Relaxed structures: R-3m Bi2Te3(0001) on F-43m ZnTe(111)B

4 cells of Bi2Te3(0001) on 4 of ZnTe(111)B, with [2-1-10] along [10-1]; the film is strained by −2.1% and −2.1% in the plane and +2.4% along its normal. The learned potential PET-MAD placed the film on the substrate, for up to three pairs of terminations. DFT then relaxed up to 6 Å on each side of the interface, with the rest of the substrate held and the rest of the film rigid, and the same atoms of each slab alone.

The strained slab of R-3m Bi2Te3(0001) alone (24 Bi and 36 Te atoms), relaxed in r2SCAN+rVV10:
60
Lattice="8.606 0 0 -4.303 7.453 0 0 0 43.2" pbc="T T F"
Te 2.19 1.257 6.972
Te 6.493 1.257 6.972
Te 0.039 4.983 6.972
Te 4.341 4.983 6.972
Bi 0.039 2.499 8.725
Bi 4.342 2.499 8.725
Bi -2.113 6.226 8.725
Bi 2.19 6.226 8.725
Te 0.036 0.014 10.826
Te 4.339 0.014 10.826
Te -2.116 3.74 10.826
Te 2.187 3.74 10.826
Bi 2.185 1.253 12.904
Bi 6.488 1.253 12.904
Bi 0.034 4.979 12.904
Bi 4.337 4.979 12.904
Te 0.034 2.495 14.669
Te 4.337 2.495 14.669
Te -2.118 6.221 14.669
Te 2.185 6.221 14.669
Te 0.033 0.011 17.752
Te 4.336 0.011 17.752
Te -2.118 3.737 17.752
Te 2.185 3.737 17.752
Bi 2.185 1.254 19.517
Bi 6.488 1.254 19.517
Bi 0.034 4.98 19.517
Bi 4.337 4.98 19.517
Te 0.034 2.495 21.601
Te 4.337 2.495 21.601
Te -2.118 6.222 21.601
Te 2.185 6.222 21.601
Bi 0.034 0.011 23.682
Bi 4.337 0.011 23.682
Bi -2.118 3.737 23.682
Bi 2.185 3.737 23.682
Te 2.185 1.253 25.447
Te 6.488 1.253 25.447
Te 0.034 4.979 25.447
Te 4.337 4.979 25.447
Te 0.033 2.495 28.531
Te 4.336 2.495 28.531
Te -2.118 6.221 28.531
Te 2.185 6.221 28.531
Bi 0.034 0.011 30.295
Bi 4.337 0.011 30.295
Bi -2.118 3.738 30.295
Bi 2.185 3.738 30.295
Te 2.183 1.258 32.374
Te 6.487 1.258 32.374
Te 0.032 4.984 32.374
Te 4.335 4.984 32.374
Bi 0.033 2.504 34.475
Bi 4.336 2.504 34.475
Bi -2.119 6.23 34.475
Bi 2.184 6.23 34.475
Te 0.033 0.02 36.228
Te 4.336 0.02 36.228
Te -2.119 3.746 36.228
Te 2.184 3.746 36.228

The interface (24 Bi, 64 Te and 28 Zn atoms), relaxed in r2SCAN+rVV10:
116
Lattice="8.606 0 0 -4.303 7.453 0 0 0 71.68" pbc="T T F"
Te 6.228 3.832 7.075
Zn 6.445 3.729 9.465
Zn 2.162 3.821 10.707
Zn 0.097 7.396 10.701
Zn 4.229 7.4 10.712
Te 2.164 1.238 10.929
Te 6.462 1.397 10.939
Te -0.132 4.882 10.932
Te 4.439 4.893 10.971
Zn 6.456 1.25 13.633
Zn -0.005 4.965 13.629
Zn 4.31 4.966 13.646
Zn 2.154 1.243 13.66
Te 0 2.484 14.481
Te 4.303 2.484 14.481
Te -2.151 6.211 14.481
Te 2.152 6.211 14.481
Zn 0 2.484 17.116
Zn 4.303 2.484 17.116
Zn -2.151 6.211 17.116
Zn 2.152 6.211 17.116
Te 0 0 17.995
Te 4.303 0 17.995
Te -2.151 3.726 17.995
Te 2.151 3.726 17.995
Zn 0 0 20.63
Zn 4.303 0 20.63
Zn -2.151 3.726 20.63
Zn 2.151 3.726 20.63
Te 2.152 1.242 21.508
Te 6.455 1.242 21.508
Te 0 4.969 21.508
Te 4.303 4.969 21.508
Zn 2.152 1.242 24.143
Zn 6.455 1.242 24.143
Zn 0 4.969 24.143
Zn 4.303 4.969 24.143
Te 0 2.484 25.021
Te 4.303 2.484 25.021
Te -2.151 6.211 25.021
Te 2.152 6.211 25.021
Zn 0 2.458 27.659
Zn 4.303 2.485 27.652
Zn -2.172 6.223 27.659
Zn 2.174 6.223 27.659
Te -2.133 3.734 28.531
Te 2.137 3.735 28.531
Te 0.003 7.433 28.532
Te -4.3 7.451 28.518
Zn 4.306 0.579 31.085
Zn 2.66 3.435 31.082
Zn 5.956 3.433 31.083
Zn -4.295 7.449 31.145
Te 2.102 1.211 32.234
Te 6.517 1.206 32.227
Te 4.309 5.028 32.234
Te 0.016 2.498 35.376
Te 4.317 2.475 35.39
Te -2.117 6.19 35.369
Te 2.147 6.189 35.377
Bi -2.142 3.72 37.134
Bi 2.164 3.718 37.141
Bi -4.293 7.447 37.111
Bi 0.009 7.448 37.134
Te 2.154 1.228 39.208
Te 6.473 1.23 39.202
Te 0.008 4.963 39.221
Te 4.316 4.972 39.208
Bi 0.005 2.48 41.294
Bi 4.308 2.48 41.294
Bi -2.146 6.207 41.294
Bi 2.157 6.207 41.294
Te -2.147 3.723 43.059
Te 2.156 3.723 43.059
Te -4.298 7.449 43.059
Te 0.005 7.449 43.059
Te 2.156 1.238 46.142
Te 6.459 1.238 46.142
Te 0.005 4.965 46.142
Te 4.308 4.965 46.142
Bi 0.005 2.481 47.907
Bi 4.308 2.481 47.907
Bi -2.146 6.208 47.907
Bi 2.157 6.208 47.907
Te -2.147 3.723 49.991
Te 2.157 3.723 49.991
Te -4.298 7.449 49.991
Te 0.005 7.449 49.991
Bi 2.157 1.238 52.073
Bi 6.46 1.238 52.073
Bi 0.005 4.965 52.073
Bi 4.308 4.965 52.073
Te 0.005 2.48 53.837
Te 4.308 2.48 53.837
Te -2.147 6.207 53.837
Te 2.156 6.207 53.837
Te -2.147 3.723 56.921
Te 2.156 3.723 56.921
Te -4.298 7.449 56.921
Te 0.005 7.449 56.921
Bi 2.157 1.239 58.685
Bi 6.46 1.239 58.685
Bi 0.005 4.965 58.685
Bi 4.308 4.965 58.685
Te 0.003 2.485 60.764
Te 4.306 2.485 60.764
Te -2.148 6.212 60.764
Te 2.155 6.212 60.764
Bi 0.004 0.005 62.865
Bi 4.307 0.005 62.865
Bi -2.147 3.731 62.865
Bi 2.156 3.731 62.865
Te 2.156 1.247 64.618
Te 6.459 1.247 64.618
Te 0.004 4.974 64.618
Te 4.307 4.974 64.618
